Relaxed surfaces of Co4Be3B (P4/mmm)

Miller indices refer to the conventional cell with roughly a = 2.5 Å, c = 10.3 Å. A slab's termination, or an adsorbate's site, needn't be the most stable one. Unless it was free, the lattice is the bulk crystal's, which may come from another functional.

A (001) slab (1 B, 3 Be and 4 Co atoms, net moment 0.4 μB), relaxed in PBEsol with the first 4 atoms held:
8
Lattice="2.5229 0 0 0 2.5229 0 0 0 22.9034" pbc="T T F"
Co 0 0 9.35
Be 1.261 1.261 10.699
Co 0 0 11.992
Be 1.261 1.261 13.296
Co 0 0 7.053
B 1.261 1.261 8.16
Co 0 0 14.605
Be 1.261 1.261 15.748

A (001) slab (1 B, 3 Be and 4 Co atoms, net moment 1.6 μB), relaxed in PBEsol with the first 4 atoms held:
8
Lattice="2.5229 0 0 0 2.5229 0 0 0 22.9474" pbc="T T F"
Be 1.261 1.261 9.607
Co 0 0 10.956
B 1.261 1.261 12.126
Co 0 0 13.296
Be 1.261 1.261 7.172
Co 0 0 8.313
Be 1.261 1.261 14.626
Co 0 0 15.988

A (100) slab (5 B, 15 Be and 20 Co atoms, net moment 4.3 μB), relaxed in PBEsol with the first 16 atoms held:
40
Lattice="2.5229 0 0 0 10.232 0 0 0 25.3731" pbc="T T F"
Be 1.261 0 10.794
Be 1.261 2.597 10.794
B 1.261 5.116 10.794
Be 1.261 7.635 10.794
Co 0 1.305 12.056
Co 0 3.946 12.056
Co 0 6.286 12.056
Co 0 8.927 12.056
Be 1.261 0 13.317
Be 1.261 2.597 13.317
B 1.261 5.116 13.317
Be 1.261 7.635 13.317
Co 0 1.305 14.579
Co 0 3.946 14.579
Co 0 6.286 14.579
Co 0 8.927 14.579
Co 0 1.251 6.958
Co 0 8.981 6.958
Co 0 3.935 7.108
Co 0 6.297 7.108
Be 1.261 0 8.315
Be 1.261 2.56 8.306
B 1.261 5.116 8.263
Be 1.261 7.672 8.306
Co 0 1.3 9.527
Co 0 3.944 9.549
Co 0 6.288 9.549
Co 0 8.932 9.527
Be 1.261 2.545 15.829
B 1.261 5.116 15.825
Be 1.261 7.687 15.829
Be 1.261 0 15.862
Co 0 3.895 17.113
Co 0 6.337 17.113
Co 0 1.295 17.165
Co 0 8.937 17.165
B 1.261 5.116 17.893
Be 1.261 0 18.286
Be 1.261 2.553 18.265
Be 1.261 7.679 18.265

A (102) slab (5 B, 15 Be and 20 Co atoms, net moment 2.8 μB), relaxed in PBEsol:
40
Lattice="2.5229 0 0 0 11.4085 0 0 0 25.3684" pbc="T T F"
Be 1.261 5.95 7.108
Co 0 4.248 7.709
Co 0 10.473 7.673
Be 1.261 8.478 7.924
B 1.261 2.938 8.515
Co 0 6.808 8.578
Co 0 1.38 8.702
Be 1.261 5.105 9.287
Be 1.261 11.041 9.362
Co 0 9.218 9.64
Co 0 3.398 10.055
Be 1.261 7.468 10.275
B 1.261 1.787 10.37
Co 0 0.236 11.01
Co 0 5.765 10.989
Be 1.261 9.81 11.42
Be 1.261 4.11 11.733
Co 0 8.091 11.975
Co 0 2.277 12.182
B 1.261 0.683 12.684
Be 1.261 6.387 12.684
Co 0 10.497 13.186
Co 0 4.683 13.393
Be 1.261 8.664 13.635
Be 1.261 2.964 13.949
Co 0 1.129 14.359
Co 0 7.009 14.379
B 1.261 10.987 14.998
Be 1.261 5.306 15.093
Co 0 9.377 15.314
Co 0 3.557 15.728
Be 1.261 1.733 16.006
Be 1.261 7.669 16.081
Co 0 11.395 16.666
Co 0 5.966 16.79
B 1.261 9.836 16.854
Be 1.261 4.297 17.445
Co 0 2.301 17.696
Co 0 8.527 17.66
Be 1.261 6.824 18.26

A (103) slab (12 B, 36 Be and 48 Co atoms, net moment 11.7 μB), relaxed in PBEsol:
96
Lattice="2.5229 0 0 0 25.4542 0 0 0 26.1898" pbc="T T F"
Be 1.261 24.638 7.085
Co 0 22.836 7.222
Co 0 10.252 7.347
Be 1.261 8.194 7.403
Be 1.261 20.867 7.356
Co 0 6.348 7.822
Co 0 19.033 7.784
B 1.261 17.606 8.339
Be 1.261 1.395 8.402
Co 0 3.327 8.402
B 1.261 4.91 8.365
Co 0 16.024 8.382
Be 1.261 14.117 8.468
Co 0 12.235 8.626
Co 0 25.08 8.715
Be 1.261 23.249 9.003
Co 0 8.646 9.131
Be 1.261 10.454 9.129
Co 0 21.379 9.101
Be 1.261 6.872 9.542
Be 1.261 19.596 9.492
Co 0 5.082 9.988
Co 0 17.795 9.957
B 1.261 3.395 10.089
B 1.261 16.106 10.057
Co 0 1.698 10.292
Co 0 14.408 10.298
Be 1.261 12.574 10.5
Be 1.261 25.315 10.535
Co 0 10.8 10.815
Co 0 23.515 10.767
Be 1.261 8.962 10.937
Be 1.261 21.688 10.898
Co 0 7.19 11.329
Co 0 19.908 11.286
Be 1.261 18.129 11.723
Co 0 3.51 11.831
Be 1.261 5.411 11.755
Co 0 16.228 11.807
B 1.261 1.853 12.046
B 1.261 14.579 12.07
Co 0 12.928 12.346
Co 0 0.202 12.353
Be 1.261 23.805 12.547
Be 1.261 11.084 12.59
Co 0 9.274 12.745
Co 0 21.994 12.71
Be 1.261 7.481 13.118
Be 1.261 20.198 13.072
Co 0 18.405 13.445
Co 0 5.685 13.48
Be 1.261 3.874 13.642
Be 1.261 16.595 13.6
Co 0 2.023 13.837
Co 0 14.751 13.844
B 1.261 0.372 14.143
B 1.261 13.1 14.12
Co 0 11.451 14.383
Be 1.261 22.268 14.435
Co 0 24.169 14.359
Be 1.261 9.55 14.466
Co 0 7.771 14.904
Co 0 20.489 14.861
Be 1.261 5.991 15.292
Be 1.261 18.716 15.253
Co 0 4.164 15.423
Co 0 16.879 15.375
Be 1.261 2.364 15.655
Be 1.261 15.105 15.69
Co 0 0.526 15.897
Co 0 13.271 15.892
B 1.261 11.573 16.132
B 1.261 24.284 16.101
Co 0 9.884 16.233
Co 0 22.597 16.202
Be 1.261 20.807 16.648
Be 1.261 8.083 16.698
Co 0 6.3 17.089
Be 1.261 17.225 17.061
Co 0 19.033 17.059
Be 1.261 4.43 17.187
Co 0 2.599 17.475
Co 0 15.444 17.564
Be 1.261 13.562 17.721
Be 1.261 0.83 17.788
Co 0 11.655 17.808
B 1.261 22.769 17.825
Co 0 24.352 17.787
B 1.261 10.073 17.851
Co 0 8.646 18.406
Co 0 21.331 18.368
Be 1.261 6.812 18.834
Co 0 17.427 18.843
Be 1.261 19.485 18.787
Co 0 4.843 18.968
Be 1.261 3.041 19.105

A (104) slab (6 B, 18 Be and 24 Co atoms, net moment 6.3 μB), relaxed in PBEsol:
48
Lattice="2.5229 0 0 0 14.3713 0 0 0 23.154" pbc="T T F"
Be 1.261 6.123 6.913
Be 1.261 9.967 6.915
Co 0 8.077 6.976
Co 0 4.249 7.119
Co 0 11.869 7.08
Be 1.261 13.723 7.122
Co 0 1.204 7.271
B 1.261 2.768 7.461
Co 0 6.357 8.71
Co 0 10.05 8.713
Be 1.261 8.213 8.783
Be 1.261 4.551 8.91
Be 1.261 11.863 8.9
B 1.261 1.035 8.97
Co 0 13.71 8.959
Co 0 2.706 9.091
Co 0 8.23 10.543
Be 1.261 10.033 10.542
Be 1.261 6.424 10.551
Co 0 0.909 10.73
Co 0 4.609 10.741
Co 0 11.899 10.718
B 1.261 13.593 10.677
Be 1.261 2.789 10.873
Be 1.261 8.238 12.281
Co 0 6.418 12.413
Co 0 10.117 12.424
Co 0 13.499 12.436
B 1.261 11.805 12.478
Be 1.261 0.993 12.612
Co 0 2.797 12.611
Be 1.261 4.602 12.604
Co 0 8.32 14.063
Be 1.261 6.476 14.244
B 1.261 9.992 14.184
Co 0 11.688 14.195
Be 1.261 13.535 14.254
Co 0 0.977 14.441
Be 1.261 2.813 14.371
Co 0 4.669 14.444
B 1.261 8.259 15.693
Co 0 9.823 15.883
Co 0 6.778 16.035
Be 1.261 11.675 16.032
Co 0 13.529 16.074
Be 1.261 1.06 16.239
Co 0 2.95 16.178
Be 1.261 4.904 16.241

A (101) slab (10 B, 30 Be and 40 Co atoms, net moment 7.9 μB), relaxed in PBEsol:
80
Lattice="5.0458 0 0 0 10.5385 0 0 0 26.2677" pbc="T T F"
Co 2.531 0.856 7.394
Co 5.038 0.856 7.394
B 1.261 4.544 7.571
Be 1.261 6.968 7.731
Be 3.784 7.072 7.741
Co 2.562 3.149 8.002
Co 5.006 3.149 8.002
Be 1.261 9.565 8.072
Be 3.784 9.561 8.098
Co 2.564 5.489 8.596
Co 5.005 5.489 8.596
Be 3.784 1.611 9.028
Be 1.261 1.676 8.986
Co 0.011 8.075 9.064
Co 2.512 8.075 9.064
B 3.784 4.037 9.435
B 1.261 4.034 9.472
Co 0.01 0.002 9.656
Co 2.513 0.002 9.656
Be 1.261 6.536 10.064
Be 3.784 6.583 10.111
Co 0.001 2.641 10.466
Co 2.522 2.641 10.466
Be 3.784 9.004 10.647
Be 1.261 9.006 10.656
Co 0.001 4.912 11.003
Co 2.522 4.912 11.003
Be 3.784 0.945 11.237
Be 1.261 0.951 11.24
Co 0.009 7.464 11.614
Co 2.514 7.464 11.614
B 1.261 3.508 11.967
B 3.784 3.51 11.967
Co 0 9.978 12.186
Co 2.523 9.978 12.186
Be 1.261 5.916 12.548
Be 3.784 5.923 12.544
Co 0.001 2.01 12.818
Co 2.522 2.01 12.818
Be 1.261 8.429 13.141
Be 3.784 8.42 13.126
Co -0.001 4.301 13.45
Co 2.523 4.301 13.45
Be 1.261 0.388 13.724
Be 3.784 0.395 13.72
Co 0 6.871 14.082
Co 2.523 6.871 14.082
B 1.261 2.801 14.301
B 3.784 2.802 14.3
Co 2.532 9.385 14.654
Co 5.037 9.385 14.654
Be 1.261 5.366 15.03
Be 3.784 5.36 15.028
Co 2.524 1.399 15.264
Co 5.045 1.399 15.264
Be 1.261 7.845 15.621
Be 3.784 7.843 15.611
Co 2.524 3.67 15.801
Co 5.045 3.67 15.801
Be 1.261 10.266 16.157
Be 3.784 10.313 16.204
Co 2.533 6.309 16.611
Co 5.036 6.309 16.611
B 1.261 2.274 16.832
B 3.784 2.277 16.796
Be 1.261 4.7 17.24
Co 2.534 8.774 17.204
Co 5.035 8.774 17.204
Be 3.784 4.635 17.282
Co 0.041 0.821 17.672
Co 2.482 0.821 17.672
Be 1.261 7.288 18.17
Be 3.784 7.284 18.195
Co 0.04 3.162 18.265
Co 2.483 3.162 18.265
Be 1.261 9.777 18.527
Be 3.784 9.881 18.536
B 3.784 1.766 18.697
Co 0.008 5.454 18.873
Co 2.515 5.454 18.873

A (110) slab (6 B, 18 Be and 24 Co atoms, net moment 6.4 μB), relaxed in PBEsol:
48
Lattice="3.5679 0 0 0 10.232 0 0 0 22.9398" pbc="T T F"
Be 1.784 0 6.95
Co 0 1.321 7.005
Be 1.784 2.674 6.985
Be 1.784 7.558 6.985
Co 0 8.911 7.005
Co 0 3.961 7.1
B 1.784 5.116 7.124
Co 0 6.271 7.1
Co 1.784 1.309 8.714
Co 1.784 8.923 8.714
Be 0 0 8.797
Be 0 2.596 8.828
Co 1.784 3.936 8.839
Co 1.784 6.296 8.839
Be 0 7.636 8.828
B 0 5.116 8.857
Be 1.784 0 10.52
Co 0 1.286 10.576
Be 1.784 2.552 10.565
Co 0 3.936 10.599
B 1.784 5.116 10.573
Co 0 6.296 10.599
Be 1.784 7.68 10.565
Co 0 8.946 10.576
Co 1.784 3.936 12.34
Co 1.784 6.296 12.34
Be 0 0 12.419
Co 1.784 1.286 12.363
Be 0 2.552 12.375
B 0 5.116 12.366
Be 0 7.68 12.375
Co 1.784 8.946 12.363
Be 1.784 0 14.142
Be 1.784 2.596 14.112
Co 0 3.936 14.101
B 1.784 5.116 14.082
Co 0 6.296 14.101
Be 1.784 7.636 14.112
Co 0 1.309 14.226
Co 0 8.923 14.226
Co 1.784 3.961 15.84
B 0 5.116 15.816
Co 1.784 6.271 15.84
Co 1.784 1.321 15.934
Co 1.784 8.911 15.934
Be 0 0 15.99
Be 0 2.674 15.955
Be 0 7.558 15.955

A (201) slab (9 B, 27 Be and 36 Co atoms, net moment 9.8 μB), relaxed in PBEsol with the first 28 atoms held:
72
Lattice="2.5229 0 0 0 20.619 0 0 0 25.1446" pbc="T T F"
Be 1.261 12.27 10.458
Co 0 3.299 10.623
B 1.261 14.77 10.766
Co 0 5.622 10.909
Be 1.261 17.269 11.074
Co 0 8.243 11.232
Be 1.261 19.847 11.392
Co 0 10.833 11.552
Be 1.261 1.806 11.71
Co 0 13.454 11.875
B 1.261 4.306 12.018
Co 0 15.777 12.161
Be 1.261 6.806 12.326
Co 0 18.398 12.484
Be 1.261 9.383 12.644
Co 0 0.369 12.804
Be 1.261 11.961 12.962
Co 0 2.99 13.127
B 1.261 14.461 13.27
Co 0 5.313 13.413
Be 1.261 16.961 13.578
Co 0 7.934 13.736
Be 1.261 19.539 13.896
Co 0 10.524 14.055
Be 1.261 1.497 14.214
Co 0 13.145 14.379
B 1.261 3.997 14.522
Co 0 15.468 14.665
Co 0 16.269 7.343
Be 1.261 7.422 7.43
B 1.261 4.789 7.51
Co 0 19.037 7.453
Co 0 0.907 7.735
Be 1.261 9.988 7.725
Co 0 3.471 8.117
Be 1.261 12.534 8.054
Co 0 5.942 8.412
B 1.261 15.155 8.411
Be 1.261 17.551 8.601
Co 0 8.556 8.669
Be 1.261 20.136 8.938
Co 0 11.145 8.997
Be 1.261 2.035 9.252
Co 0 13.787 9.286
B 1.261 4.562 9.487
Be 1.261 7.153 9.838
Co 0 16.096 9.753
Co 0 18.698 9.973
Be 1.261 9.689 10.118
Co 0 0.657 10.302
Be 1.261 6.495 14.866
Co 0 18.097 14.994
Be 1.261 9.072 15.171
Co 0 0.068 15.311
Co 0 2.668 15.534
Be 1.261 11.641 15.482
B 1.261 14.178 15.782
Co 0 4.975 16.01
Be 1.261 16.709 16.06
Co 0 7.626 16.306
Be 1.261 19.253 16.34
Co 0 10.211 16.611
Be 1.261 1.211 16.687
Co 0 12.908 16.843
B 1.261 3.603 16.877
Co 0 15.221 17.107
Be 1.261 6.232 17.244
Be 1.261 8.787 17.573
Co 0 17.881 17.556
Be 1.261 11.39 17.816
Co 0 20.336 17.833
Co 0 2.491 17.946

A (203) slab (9 B, 27 Be and 36 Co atoms, net moment 9.7 μB), relaxed in PBEsol with the first 28 atoms held:
72
Lattice="2.5229 0 0 0 21.8189 0 0 0 24.5716" pbc="T T F"
Be 1.261 8.284 10.277
Co 0 12.422 10.463
Be 1.261 16.32 10.559
Co 0 20.417 10.73
B 1.261 2.61 10.869
Co 0 6.623 11.008
Be 1.261 10.72 11.178
Co 0 14.617 11.275
Be 1.261 18.756 11.46
Co 0 1.075 11.646
Be 1.261 4.973 11.742
Co 0 9.07 11.913
B 1.261 13.082 12.052
Co 0 17.095 12.191
Be 1.261 21.192 12.361
Co 0 3.27 12.458
Be 1.261 7.409 12.643
Co 0 11.547 12.829
Be 1.261 15.445 12.926
Co 0 19.542 13.096
B 1.261 1.735 13.235
Co 0 5.748 13.374
Be 1.261 9.845 13.544
Co 0 13.742 13.641
Be 1.261 17.881 13.827
Co 0 0.2 14.012
Be 1.261 4.098 14.109
Co 0 8.195 14.279
Be 1.261 6.511 7.174
Co 0 10.93 7.258
Co 0 19.061 7.499
Be 1.261 1.072 7.723
Co 0 4.827 7.837
Be 1.261 9.07 7.818
B 1.261 14.61 7.772
Co 0 13.195 8.076
Be 1.261 17.206 8.117
Co 0 21.232 8.28
Co 0 7.457 8.597
B 1.261 3.519 8.683
Be 1.261 11.548 8.923
Co 0 15.532 8.899
Co 0 1.99 9.195
Be 1.261 19.625 9.193
Be 1.261 5.791 9.379
Co 0 9.886 9.474
B 1.261 13.944 9.648
Co 0 17.946 9.76
Be 1.261 0.251 9.963
Co 0 4.128 10.194
B 1.261 12.269 14.485
Co 0 16.211 14.643
Be 1.261 20.273 14.728
Co 0 2.427 14.83
Be 1.261 6.59 15.072
Co 0 10.709 15.072
Be 1.261 14.502 15.228
B 1.261 0.836 15.548
Co 0 18.612 15.51
Co 0 4.906 15.773
Be 1.261 9.065 15.832
Co 0 12.845 16.107
Be 1.261 17.016 16.305
Co 0 21.154 16.339
Be 1.261 3.321 16.508
B 1.261 11.288 16.575
Co 0 7.507 16.761
Co 0 15.161 16.868
Co 0 1.495 17.048
Be 1.261 19.479 16.957
Be 1.261 5.784 17.238
Co 0 9.96 17.384
